Relaxed structures: SrMg2Ag

Films of SrMg2Ag with (001) faces were cut to different thicknesses. Each has the bulk's composition, and bare surfaces. The in-plane lattice was held at the bulk's, and all atoms relaxed.

The (001) surface of SrMg2Ag (Cmcm), 4.2 Å film, relaxed in r2SCAN (VASP):
4
Lattice="6.1015 0.0172 0 -1.6493 4.1549 0 0 0 16.2663" pbc="T T F"
Mg 3.614 1.435 6.657
Sr 0.604 0.24 8.133
Ag 2.063 3.224 8.133
Mg 3.614 1.435 9.609

The (001) surface of SrMg2Ag (Cmcm), 4.2 Å film, relaxed in PBEsol (VASP):
4
Lattice="6.0139 0.0001 0 -1.6373 4.1245 0 0 0 16.2663" pbc="T T F"
Mg 3.562 1.414 6.638
Sr 0.596 0.237 8.133
Ag 2.016 3.187 8.133
Mg 3.562 1.414 9.629

The (001) surface of SrMg2Ag (Cmcm), 8.4 Å film, relaxed in r2SCAN (VASP):
8
Lattice="6.1015 0.0172 0 -1.6493 4.1549 0 0 0 20.4825" pbc="T T F"
Mg 3.552 1.41 6.644
Sr 0.59 0.234 8.083
Ag 2.068 3.226 8.118
Mg 3.616 1.435 9.8
Mg 0.836 2.737 10.683
Ag 2.384 0.946 12.364
Sr 3.862 3.938 12.399
Mg 0.9 2.762 13.839

The (001) surface of SrMg2Ag (Cmcm), 8.4 Å film, relaxed in PBEsol (VASP):
8
Lattice="6.0139 0.0001 0 -1.6373 4.1245 0 0 0 20.4825" pbc="T T F"
Mg 3.528 1.4 6.652
Sr 0.601 0.239 8.103
Ag 2.032 3.194 8.142
Mg 3.601 1.429 9.811
Mg 0.776 2.695 10.671
Ag 2.344 0.931 12.341
Sr 3.776 3.886 12.38
Mg 0.849 2.724 13.831

The (001) surface of SrMg2Ag (Cmcm), 12.6 Å film, relaxed in r2SCAN (VASP):
12
Lattice="6.1015 0.0172 0 -1.6493 4.1549 0 0 0 24.6988" pbc="T T F"
Mg 3.562 1.414 6.63
Sr 0.595 0.236 8.101
Ag 2.07 3.227 8.114
Mg 3.614 1.435 9.792
Mg 0.857 2.745 10.71
Ag 2.416 0.959 12.349
Sr 3.891 3.95 12.349
Mg 0.857 2.745 13.989
Mg 3.614 1.435 14.907
Sr 0.595 0.236 16.598
Ag 2.07 3.227 16.585
Mg 3.562 1.414 18.069

The (001) surface of SrMg2Ag (Cmcm), 12.6 Å film, relaxed in PBEsol (VASP):
12
Lattice="6.0139 0.0001 0 -1.6373 4.1245 0 0 0 24.6988" pbc="T T F"
Mg 3.537 1.404 6.655
Sr 0.603 0.239 8.131
Ag 2.032 3.194 8.156
Mg 3.589 1.425 9.819
Mg 0.787 2.7 10.718
Ag 2.358 0.936 12.349
Sr 3.787 3.891 12.349
Mg 0.787 2.7 13.981
Mg 3.589 1.425 14.879
Ag 2.032 3.194 16.543
Sr 0.603 0.239 16.568
Mg 3.537 1.404 18.044

The (001) surface of SrMg2Ag (Cmcm), 16.9 Å film, relaxed in r2SCAN (VASP):
16
Lattice="6.1015 0.0172 0 -1.6493 4.1549 0 0 0 28.9151" pbc="T T F"
Mg 3.529 1.401 6.62
Sr 0.568 0.226 8.068
Ag 2.04 3.214 8.099
Mg 3.595 1.427 9.776
Mg 0.835 2.736 10.686
Ag 2.41 0.957 12.348
Sr 3.879 3.945 12.361
Mg 0.858 2.746 13.974
Mg 3.594 1.427 14.941
Sr 0.573 0.228 16.554
Ag 2.042 3.215 16.568
Mg 3.617 1.436 18.229
Mg 0.857 2.745 19.14
Ag 2.412 0.958 20.816
Sr 3.884 3.947 20.847
Mg 0.923 2.771 22.295

The (001) surface of SrMg2Ag (Cmcm), 16.9 Å film, relaxed in PBEsol (VASP):
16
Lattice="6.0139 0.0001 0 -1.6373 4.1245 0 0 0 28.9151" pbc="T T F"
Mg 3.514 1.395 6.664
Sr 0.584 0.232 8.12
Ag 2.007 3.184 8.156
Mg 3.576 1.42 9.822
Mg 0.776 2.695 10.714
Ag 2.361 0.937 12.365
Sr 3.785 3.89 12.38
Mg 0.797 2.704 13.985
Mg 3.579 1.421 14.93
Sr 0.592 0.235 16.535
Ag 2.016 3.187 16.55
Mg 3.601 1.429 18.201
Mg 0.8 2.705 19.093
Ag 2.369 0.94 20.759
Sr 3.792 3.893 20.795
Mg 0.863 2.73 22.251
